Ba2RaAl3Si3H3 (R3)

This crystal was modelled from RaAlSiH (P3m1; itself a constructed crystal) by replacing 66.7% of the Ra by Ba in an ordered pattern.

How was it computed?
Structure relaxed by HSE06 in the program VASP. Relaxed separately: r2SCAN (VASP) and the machine-learned potential PET-MAD-S 1.6.

Computing times, on virtual CPUs of a shared Intel Xeon server
Method | k-points | One run
HSE06 (VASP) | 2×2×2 | 5.9 min on 1 CPU
r2SCAN (VASP) | 4×4×4 | 5 min on 1 CPU
HLE17 (VASP) | 4×4×4 | 12 min on 1 CPU
SCAN0 (VASP) | 2×2×2 | 2.6 min on 2 CPUs
HSE06+BSE (VASP) | 5×5×5 | 42 min on 16 CPUs
PET-MAD-S 1.6 | n/a | under 1 s on 1 CPU
One run is the wall time to compute the 12-atom cell from scratch, at fixed geometry with those k-points, plus any analysis of its bands, orbitals and charges, which differs between methods. Semilocal runs correct the energies, forces and stresses of HSE06 (VASP) for a coarse k-mesh, and a single run's time leaves them out. The time of a method with +BSE in its name includes its semilocal bands and screening, but not the run whose gap it borrows.

Spin-orbit coupling is left out of the properties listed below, though the crystal holds Ra. Optical values are for the mean permittivity over polarisations, from direct transitions, broadened by 0.1 eV or more, and lack excitons, local fields and phonons. They have a k-mesh of their own (6×6×6), which can leave them a few per cent off. For HSE06 they come from its own bands, often on a coarser mesh. The onset of absorption is not the band gap. In tests on known crystals, it was typically 23% too low in PBEsol and 8% too low in r2SCAN, but 9% too high with the hybrid HSE06. The HSE06 k-mesh is coarse, which can put its gap about 0.1 eV off.

Where are the atoms?
data_Ba2RaAl3Si3H3
_symmetry_space_group_name_H-M 'R3'
_symmetry_Int_Tables_number 146
_cell_length_a 7.485
_cell_length_b 7.485
_cell_length_c 15.873
_cell_angle_alpha 90
_cell_angle_beta 90
_cell_angle_gamma 120
loop_
_atom_site_label
_atom_site_fract_x
_atom_site_fract_y
_atom_site_fract_z
H1 0.3325 0.0061 0.0494
Al1 0.3332 0.0017 0.1582
Si1 0.0007 0.6654 0.185
Ba1 0 0 0.0046
Ra1 0 0 0.3372
Ba2 0 0 0.6717

What is known of its stability?
At 0 K, PET-MAD-S 1.6 finds no imaginary vibration at the zone centre.

What does the calculation predict?
Property | HSE06 | r2SCAN | PET-MAD-S 1.6
Band gap (eV) | 1.27 | 1.00 | n/a
Formation energy (eV/atom) | −0.477 | −0.511 | −0.494
Volume per atom (Å³) | 21.39 | 21.64 | 21.86
Onset of strong absorption (10 per μm), in eV | 1.81 | 1.53 | n/a
Reflectance at 589 nm (%) | 37.3 | 43.4 | n/a
Refractive index at 589 nm | 4.03 | 4.52 | n/a

In HSE06 the gap is indirect. SCAN0 typically makes a semiconductor's gap 0.7 eV too wide. The hybrid SCAN0 in the program VASP disagrees on the band gap, giving 1.99 eV. PBEsol in the program VASP disagrees on the band gap, giving 0.66 eV.